Relaxed structures: TlHF2

The outermost plane of F on both faces of a (100) film of TlHF2 was replaced by Cl or Br. The film has 24 atoms in its cell. They relaxed, at the in-plane lattice that an earlier step gave it.

A (100) film of TlHF2, about 9 Å thick (on the ordered crystal's own axes), relaxed in PBEsol (our DFT code):
24
Lattice="5.8563 0 0 0 7.0662 0 0 0 20.4777" pbc="T T F"
F 0.875 0 6.725
F 4.981 3.533 6.725
H 0.043 0 7.374
Tl 2.928 1.767 7.384
H 5.814 3.533 7.374
Tl 2.928 5.3 7.384
F 4.91 0 8.173
F 0.946 3.533 8.173
F 2.147 0 9.402
F 3.709 3.533 9.402
H 2.928 0 10.239
Tl 0 1.767 10.239
H 2.928 3.533 10.239
Tl 0 5.3 10.239
F 3.709 0 11.076
F 2.147 3.533 11.076
F 0.946 0 12.304
F 4.91 3.533 12.304
H 5.814 0 13.104
Tl 2.928 1.767 13.094
H 0.043 3.533 13.104
Tl 2.928 5.3 13.094
F 4.981 0 13.752
F 0.875 3.533 13.752

A (100) film of TlHF2, about 9 Å thick (on the ordered crystal's own axes), relaxed in r2SCAN (VASP):
24
Lattice="5.8563 0 0 0 7.0662 0 0 0 20.4777" pbc="T T F"
F 0.815 0 6.749
F 5.042 3.533 6.749
H 0.006 0 7.391
Tl 2.928 1.767 7.361
H 5.85 3.533 7.391
Tl 2.928 5.3 7.361
F 4.863 0 8.214
F 0.993 3.533 8.214
F 2.167 0 9.386
F 3.689 3.533 9.386
H 2.928 0 10.239
Tl 0 1.767 10.239
H 2.928 3.533 10.239
Tl 0 5.3 10.239
F 3.689 0 11.091
F 2.167 3.533 11.091
F 0.993 0 12.263
F 4.863 3.533 12.263
H 5.85 0 13.087
Tl 2.928 1.767 13.117
H 0.006 3.533 13.087
Tl 2.928 5.3 13.117
F 5.042 0 13.729
F 0.815 3.533 13.729

A (100) film of TlHF2, about 9 Å thick (on the ordered crystal's own axes), with Cl for the outermost F, relaxed in PBEsol (our DFT code):
24
Lattice="5.8563 0 0 0 7.0662 0 0 0 20.027" pbc="T T F"
Cl 1.018 0 5.612
Cl 4.838 3.533 5.612
H 5.812 0 6.919
H 0.044 3.533 6.919
Tl 2.928 1.767 7.058
Tl 2.928 5.3 7.058
F 5.128 0 7.725
F 0.728 3.533 7.725
F 2.042 0 9.289
F 3.814 3.533 9.289
H 2.928 0 10.014
Tl 0 1.767 10.014
H 2.928 3.533 10.014
Tl 0 5.3 10.014
F 3.814 0 10.738
F 2.042 3.533 10.738
F 0.728 0 12.302
F 5.128 3.533 12.302
Tl 2.928 1.767 12.969
Tl 2.928 5.3 12.969
H 0.044 0 13.109
H 5.812 3.533 13.109
Cl 4.838 0 14.415
Cl 1.018 3.533 14.415

A (100) film of TlHF2, about 9 Å thick (on the ordered crystal's own axes), with Cl for the outermost F, relaxed in r2SCAN (VASP):
24
Lattice="5.8563 0 0 0 7.0662 0 0 0 20.027" pbc="T T F"
Cl 0.794 0 5.69
Cl 5.062 3.533 5.69
H 5.697 0 7.033
Tl 2.928 1.767 6.997
H 0.16 3.533 7.033
Tl 2.928 5.3 6.997
F 5.038 0 7.875
F 0.818 3.533 7.875
F 2.113 0 9.212
F 3.744 3.533 9.212
H 2.928 0 10.014
Tl 0 1.767 10.014
H 2.928 3.533 10.014
Tl 0 5.3 10.014
F 3.744 0 10.815
F 2.113 3.533 10.815
F 0.818 0 12.152
F 5.038 3.533 12.152
H 0.16 0 12.994
Tl 2.928 1.767 13.03
H 5.697 3.533 12.994
Tl 2.928 5.3 13.03
Cl 5.062 0 14.337
Cl 0.794 3.533 14.337

A (100) film of TlHF2, about 9 Å thick (on the ordered crystal's own axes), with Br for the outermost F, relaxed in PBEsol (our DFT code):
24
Lattice="5.8563 0 0 0 7.0662 0 0 0 20.027" pbc="T T F"
Br 1.141 0 5.319
Br 4.716 3.533 5.319
H 5.833 0 6.811
H 0.023 3.533 6.811
Tl 2.928 1.767 7.054
Tl 2.928 5.3 7.054
F 5.19 0 7.614
F 0.666 3.533 7.614
F 2.001 0 9.343
F 3.855 3.533 9.343
H 2.928 0 10.014
Tl 0 1.767 10.014
H 2.928 3.533 10.014
Tl 0 5.3 10.014
F 3.855 0 10.684
F 2.001 3.533 10.684
F 0.666 0 12.413
F 5.19 3.533 12.413
Tl 2.928 1.767 12.973
Tl 2.928 5.3 12.973
H 0.023 0 13.216
H 5.833 3.533 13.216
Br 4.716 0 14.708
Br 1.141 3.533 14.708

A (100) film of TlHF2, about 9 Å thick (on the ordered crystal's own axes), with Br for the outermost F, relaxed in r2SCAN (VASP):
24
Lattice="5.8563 0 0 0 7.0662 0 0 0 20.027" pbc="T T F"
Br 1.074 0 5.291
Br 4.782 3.533 5.291
H 5.818 0 6.833
H 0.039 3.533 6.833
Tl 2.928 1.767 7.025
Tl 2.928 5.3 7.025
F 5.209 0 7.65
F 0.648 3.533 7.65
F 2.022 0 9.322
F 3.834 3.533 9.322
H 2.928 0 10.014
Tl 0 1.767 10.014
H 2.928 3.533 10.014
Tl 0 5.3 10.014
F 3.834 0 10.706
F 2.022 3.533 10.706
F 0.648 0 12.377
F 5.209 3.533 12.377
Tl 2.928 1.767 13.002
Tl 2.928 5.3 13.002
H 0.039 0 13.194
H 5.818 3.533 13.194
Br 4.782 0 14.736
Br 1.074 3.533 14.736
